Crystal record: Ag2TeI6 (R-3)

This crystal was modelled from Li2TeI6 (R-3; itself a constructed crystal) by replacing Li by Ag.

How was it computed?
We optimised the atoms and lattice with plane-wave HSE06+D3 in VASP, keeping the symmetry. For comparison we relaxed it with r2SCAN+D3(BJ) (our DFT code) and the machine-learned potential PET-MAD-S 1.6+D3(BJ).

Computing times, on virtual CPUs of a shared AMD EPYC server
Method | k-points | One run
HSE06+D3 (VASP) | 2×2×2 | not given
r2SCAN+D3(BJ) (our DFT code) | 4×4×4 | 53 s on 1 CPU
mBJ (VASP) | 4×4×4 | not given
TASK (GPAW) | 4×4×4 | not given
HSE12s (VASP) | 2×2×2 | not given
PET-MAD-S 1.6+D3(BJ) | n/a | under 1 s on 1 CPU
One run is the wall time to compute the 9-atom cell from scratch, at fixed geometry with those k-points, plus any analysis of its bands, orbitals and charges, which differs between methods. Semilocal runs correct the energies, forces and stresses of HSE06+D3 (VASP) and HSE12s (VASP) for a coarse k-mesh, and a single run's time leaves them out.

Spin-orbit coupling is left out of the properties listed below, though the crystal holds I and Te. The formation energy's elemental references include the I2 molecule. HSE06+D3 (VASP): In tests on layered crystals, this functional mostly had a layer's own lattice within 1%, but put the layers 2 to 3% too far apart. The HSE06+D3 k-mesh is coarse, which can put its gap about 0.05 eV off.

Where are the atoms?
The crystal is trigonal, R-3 (No. 148, hexagonal axes), with a = 7.445 Å, c = 20.647 Å. Its sites are Ag 6c (0, 0, 0.3197); Te 3a (0, 0, 0); I 18f (0.0134, 0.3270, 0.0831).

What does the calculation predict?
Band gap (eV): HSE06+D3 gives 2.33, r2SCAN+D3(BJ) gives 1.56
Formation energy (eV/atom): r2SCAN+D3(BJ) gives −0.443, PET-MAD-S 1.6+D3(BJ) gives −0.465
Volume per atom (Å³): HSE06+D3 gives 36.71, r2SCAN+D3(BJ) gives 35.71, PET-MAD-S 1.6+D3(BJ) gives 35.25
Bulk modulus (GPa): HSE06+D3 gives 11, r2SCAN+D3(BJ) gives 17, PET-MAD-S 1.6+D3(BJ) gives 18
Harmonic-mean electron mass (m_e): HSE06+D3 gives 1.308, r2SCAN+D3(BJ) gives 1.537
Harmonic-mean hole mass (m_e): r2SCAN+D3(BJ) gives 0.80

In HSE06+D3 the gap is nearly direct. LDA in the program VASP disagrees on the volume per atom, giving 32.41 Å³.

What is known of its stability?
At 0 K, rVV10 in our DFT code finds no imaginary vibration at the zone centre.